Relaxed structures from a DFT study of the aqueous cleavage of the Ti-O bond of TiF3-OTi(OH)3 (a cluster model of TiO2) by HF with H3O⁺; 3 further explicit waters, its parts already together

They can include metastable forms and fragments. Learned potentials proposed many of the starting structures.

The reactants' complex (4 F, 13 H, 8 O and 2 Ti atoms, charge +1, singlet), relaxed in B3LYP-D4 in a continuum of water:
27
pbc="F F F"
O -0.535 1.233 0.63
Ti 1.114 0.47 -0.524
O 0.17 1.199 -1.989
O 2.73 0.259 -1.24
O 0.401 -1.221 -0.595
Ti -0.796 -2.503 -0.445
F -1.43 -2.998 -2.066
F 0.262 -3.968 -0.279
F -1.425 -2.686 1.272
F -2.104 0.608 -2.493
O 1.823 2.423 0.081
O 1.778 -0.038 1.444
O -2.464 -1.165 -0.535
O -0.563 -0.473 2.697
H -1.364 1.366 0.143
H -1.131 0.881 -2.306
H -0.751 0.7 1.44
H 3.51 0.826 -1.354
H 1.14 3.065 0.339
H 0.65 1.623 -2.719
H 1.052 -0.275 2.079
H 2.434 2.886 -0.515
H 2.34 0.617 1.892
H -2.432 -0.51 -1.276
H -2.65 -0.657 0.272
H -0.954 -1.325 2.421
H -0.807 -0.337 3.625

The products' complex (4 F, 13 H, 8 O and 2 Ti atoms, charge +1, singlet), relaxed in B3LYP-D4 in a continuum of water:
27
pbc="F F F"
O -2.589 -1.3 -0.961
Ti -1.329 0.373 -0.946
O 0.19 -1.28 -0.32
O -0.619 -0.149 -2.807
O 0.243 1.659 -0.658
Ti 1.707 0.442 2.852
F 1.418 -0.328 4.489
F 3.196 1.268 3.459
F 1.65 -1.205 2.049
F 2.044 1.163 1.124
O -2.444 1.428 -1.472
O -1.675 0.46 1.102
O 0.104 1.344 2.873
O 1.65 -1.479 -2.684
H -2.353 -2.083 -0.435
H 0.864 -1.493 -1
H 0.26 -0.616 -2.919
H -0.789 0.407 -3.583
H 0.954 1.463 0.015
H 0.661 -1.255 0.534
H -2.536 0.809 1.385
H 0.076 2.616 -0.644
H -0.992 0.811 1.744
H -3.554 -1.195 -0.914
H -0.373 1.409 3.719
H 1.76 -2.289 -3.208
H 2.476 -0.982 -2.796

An intermediate (4 F, 13 H, 8 O and 2 Ti atoms, charge +1, singlet), relaxed in B3LYP-D4 in a continuum of water:
27
pbc="F F F"
O -0.541 1.522 0.109
Ti 1.14 0.404 -0.592
O 0.351 0.84 -2.478
O 2.81 -0.103 -1.054
O 0.23 -1.068 -0.643
Ti -1.46 -1.965 -0.975
F -3.242 -2.411 -0.979
F -0.91 -3.02 -2.332
F -1.071 -3.196 0.33
F -1.867 -0.517 -2.144
O 1.857 2.464 -0.74
O 1.564 0.389 1.436
O -2.089 -0.625 0.688
O -0.407 -0.8 2.781
H -1.285 0.914 0.341
H -0.552 0.438 -2.553
H -0.428 2.133 0.855
H 3.615 0.441 -1.056
H 2.802 2.662 -0.639
H 0.291 1.767 -2.761
H 2.424 0.022 1.698
H 1.369 3.229 -0.397
H 0.866 -0.048 2.008
H -3.032 -0.649 0.917
H -1.576 -0.761 1.532
H -0.182 -1.708 3.045
H -0.676 -0.354 3.602

An intermediate (4 F, 13 H, 8 O and 2 Ti atoms, charge +1, singlet), relaxed in B3LYP-D4 in a continuum of water:
27
pbc="F F F"
O -0.329 3.154 -0.061
Ti -0.212 1.386 0.12
O -1.171 1.258 1.986
O 1.515 1.895 1.378
O 0.478 -0.454 0.482
Ti -0.347 -2.31 0.9
F -1.204 -3.893 1.1
F 0.925 -2.636 2.133
F -1.499 -1.379 2.028
F 0.653 -2.895 -0.547
O 1.012 1.243 -1.509
O -1.747 0.805 -0.666
O -1.837 -1.83 -0.578
O 1.112 -1.089 -2.626
H 0.233 3.938 0.044
H -0.655 1.579 2.744
H 2.176 1.227 1.623
H 1.996 2.724 1.221
H 0.975 1.946 -2.178
H -1.415 0.322 2.187
H -2.492 1.37 -0.931
H 1.423 -0.57 0.289
H 1.955 -1.297 -3.058
H -1.696 -2.221 -1.455
H -1.929 -0.847 -0.717
H 1.08 0.342 -1.982
H 1.001 -1.766 -1.927
